Relaxed point defects in Zn2CdTe3 (Cc)

Each is one defect in a periodic cell, named by the atoms that it adds and removes. Nearby atoms may have rearranged, and its site needn't be the most stable one. Unless it was free, the lattice is the bulk crystal's, which may come from another functional.

One Cd vacancy (Cd9Te30Zn20), relaxed in r2SCAN+rVV10:
59
Lattice="-10.1316 0 7.1441 -8.9059 6.6135 -7.2015 -27.9434 0 -7.2588" pbc="T T T"
Zn -38.108 5.514 -10.891
Zn -30.361 5.507 -10.807
Te -35.607 5.395 -10.068
Te -31.817 3.45 -9.917
Te -28.015 5.363 -9.699
Cd -43.157 5.475 -7.25
Cd -35.55 5.485 -7.261
Zn -27.971 1.17 -7.23
Zn -31.628 3.371 -7.248
Zn -24.185 3.476 -7.209
Cd -20.305 5.481 -7.226
Cd -12.714 5.481 -7.217
Te -25.437 1.239 -6.459
Te -29.148 3.359 -6.411
Te -25.564 5.533 -6.389
Te -36.9 3.193 -6.319
Te -21.678 3.196 -6.312
Te -40.492 5.53 -6.335
Te -32.889 5.539 -6.339
Te -17.649 5.534 -6.271
Te -10.062 5.532 -6.272
Zn -29.187 3.265 -3.796
Zn -25.396 5.517 -3.782
Cd -33.01 1.157 -3.666
Cd -25.383 1.154 -3.654
Zn -21.574 3.249 -3.653
Zn -32.997 5.521 -3.693
Cd -17.852 0.999 -3.551
Zn -13.966 3.235 -3.632
Zn -6.348 3.243 -3.61
Zn -36.877 3.364 -3.649
Zn -17.769 5.51 -3.623
Te -30.491 5.395 -2.887
Te -22.91 5.39 -2.879
Te -30.347 1.099 -2.753
Te -15.263 5.389 -2.811
Te -22.73 1.07 -2.714
Te -15.151 1.075 -2.67
Te -7.521 1.074 -2.666
Te -26.731 3.446 -2.732
Te -19.099 3.419 -2.703
Te -11.481 3.408 -2.71
Te -34.355 3.451 -2.745
Zn -30.458 1.116 -0.101
Zn -26.635 3.338 -0.08
Zn -11.421 3.343 -0.051
Zn -15.278 0.985 0.004
Zn -22.713 1.1 -0.046
Zn -7.598 1.125 -0.018
Zn -19.081 3.281 -0.031
Te -20.204 1.017 0.623
Te -27.97 1.221 0.768
Te -12.748 1.211 0.764
Te -5.089 1.248 0.787
Te -24.148 3.161 0.861
Te -16.563 3.166 0.883
Cd -20.274 1.125 3.393
Cd -12.67 1.146 3.576
Te -10.017 1.09 4.514
